Relaxed structures: P-6m2 MoP(10-10) on Fm-3m SrO(100)

5 cells of MoP(10-10) on 4 of SrO(100), with [2-423] along [011]; the film is strained by +2.4% and +0.8% in the plane and −1.1% along its normal. The learned potential PET-MAD placed the film on the substrate, for up to three pairs of terminations. DFT then relaxed up to 6 Å on each side of the interface, with the rest of the substrate held and the rest of the film rigid, and the same atoms of each slab alone.

The interface (25 Mo, 28 O, 25 P and 28 Sr atoms), relaxed in r2SCAN+rVV10:
106
Lattice="7.2816 0 0 0 7.2816 0 0 0 44.8" pbc="T T F"
Sr 0 0 7.285
Sr 3.64 0 7.285
Sr 0 3.641 7.285
Sr 3.64 3.641 7.285
O 1.819 1.816 7.356
O 5.46 1.816 7.356
O 1.819 5.457 7.356
O 5.46 5.457 7.356
O 3.639 0.001 9.836
O 7.28 0.001 9.836
Sr 1.821 1.822 9.835
Sr 5.462 1.822 9.835
O 3.639 3.642 9.836
O 7.28 3.642 9.836
Sr 1.821 5.463 9.835
Sr 5.462 5.463 9.835
Sr 0 0 12.416
Sr 3.641 0 12.416
O 1.82 1.82 12.416
O 5.461 1.82 12.416
Sr 0 3.641 12.416
Sr 3.641 3.641 12.416
O 1.82 5.461 12.416
O 5.461 5.461 12.416
O 0 0 14.991
O 3.641 0 14.991
Sr 1.82 1.82 14.991
Sr 5.461 1.82 14.991
O 0 3.641 14.991
O 3.641 3.641 14.991
Sr 1.82 5.461 14.991
Sr 5.461 5.461 14.991
Sr 0 0 17.565
Sr 3.641 0 17.565
O 1.82 1.82 17.565
O 5.461 1.82 17.565
Sr 0 3.641 17.565
Sr 3.641 3.641 17.565
O 1.82 5.461 17.565
O 5.461 5.461 17.565
Sr 1.822 1.818 20.128
Sr 5.463 1.818 20.13
Sr 1.822 5.464 20.13
Sr 5.463 5.464 20.145
O 3.648 3.644 20.157
O 7.281 3.645 20.157
O 3.644 7.277 20.161
O 7.279 7.28 20.16
O 1.827 1.822 22.588
O 5.465 1.82 22.578
O 1.821 5.462 22.578
Sr 7.277 0.033 22.728
Sr 0.038 3.649 22.709
Sr 3.653 3.607 22.71
O 5.467 5.465 22.651
Sr 3.606 7.276 22.728
P 4.171 1.173 25.738
P 7.06 2.593 25.747
P 2.681 4.09 25.744
P 5.61 5.525 25.706
P 1.265 6.965 25.731
Mo 6.35 0.414 26.735
Mo 1.976 1.885 26.739
Mo 4.878 3.352 26.739
Mo 0.502 4.789 26.737
Mo 3.439 6.265 26.736
P 2.701 0.432 28.535
P 5.614 1.883 28.532
P 1.244 3.338 28.535
P 4.156 4.801 28.538
P 7.071 6.25 28.538
Mo 0.516 1.156 29.439
Mo 3.43 2.614 29.439
Mo 6.341 4.068 29.441
Mo 1.973 5.526 29.44
Mo 4.886 6.983 29.442
P 4.158 1.156 31.285
P 7.071 2.613 31.285
P 2.702 4.069 31.285
P 5.614 5.525 31.285
P 1.245 6.982 31.285
Mo 6.341 0.43 32.199
Mo 1.972 1.887 32.199
Mo 4.885 3.343 32.199
Mo 0.516 4.799 32.199
Mo 3.428 6.255 32.199
P 2.697 0.431 34.054
P 5.61 1.887 34.054
P 1.241 3.344 34.054
P 4.153 4.8 34.054
P 7.066 6.256 34.054
Mo 0.511 1.16 34.956
Mo 3.424 2.616 34.956
Mo 6.336 4.073 34.956
Mo 1.967 5.529 34.956
Mo 4.88 6.985 34.956
P 4.149 1.16 36.861
P 7.062 2.616 36.861
P 2.693 4.072 36.861
P 5.606 5.529 36.861
P 1.237 6.985 36.861
Mo 6.334 0.433 37.511
Mo 1.965 1.889 37.511
Mo 4.877 3.345 37.511
Mo 0.508 4.802 37.511
Mo 3.421 6.258 37.511

The strained slab of P-6m2 MoP(10-10) alone (25 Mo and 25 P atoms), relaxed in r2SCAN+rVV10:
50
Lattice="7.2816 0 0 0 7.2816 0 0 0 25.6" pbc="T T F"
P 4.157 1.159 6.928
P 7.073 2.614 6.928
P 2.703 4.071 6.933
P 5.614 5.528 6.928
P 1.247 6.982 6.928
Mo 6.343 0.43 7.929
Mo 1.974 1.884 7.929
Mo 4.888 3.343 7.929
Mo 0.517 4.799 7.929
Mo 3.431 6.257 7.929
P 2.702 0.43 9.727
P 5.615 1.887 9.727
P 1.246 3.342 9.726
P 4.159 4.8 9.726
P 7.071 6.255 9.727
Mo 0.518 1.158 10.633
Mo 3.43 2.615 10.633
Mo 6.343 4.071 10.633
Mo 1.974 5.527 10.633
Mo 4.887 6.984 10.633
P 4.159 1.158 12.477
P 7.072 2.614 12.477
P 2.703 4.071 12.477
P 5.616 5.527 12.477
P 1.247 6.983 12.477
Mo 6.342 0.432 13.392
Mo 1.973 1.888 13.392
Mo 4.886 3.345 13.392
Mo 0.517 4.801 13.392
Mo 3.43 6.257 13.392
P 2.699 0.433 15.247
P 5.611 1.889 15.247
P 1.242 3.345 15.247
P 4.155 4.802 15.247
P 7.067 6.258 15.247
Mo 0.512 1.161 16.148
Mo 3.425 2.618 16.148
Mo 6.338 4.074 16.148
Mo 1.969 5.53 16.148
Mo 4.881 6.987 16.148
P 4.151 1.161 18.053
P 7.063 2.618 18.053
P 2.695 4.074 18.053
P 5.607 5.53 18.053
P 1.238 6.987 18.053
Mo 6.335 0.434 18.704
Mo 1.966 1.891 18.704
Mo 4.879 3.347 18.704
Mo 0.51 4.803 18.704
Mo 3.422 6.26 18.704
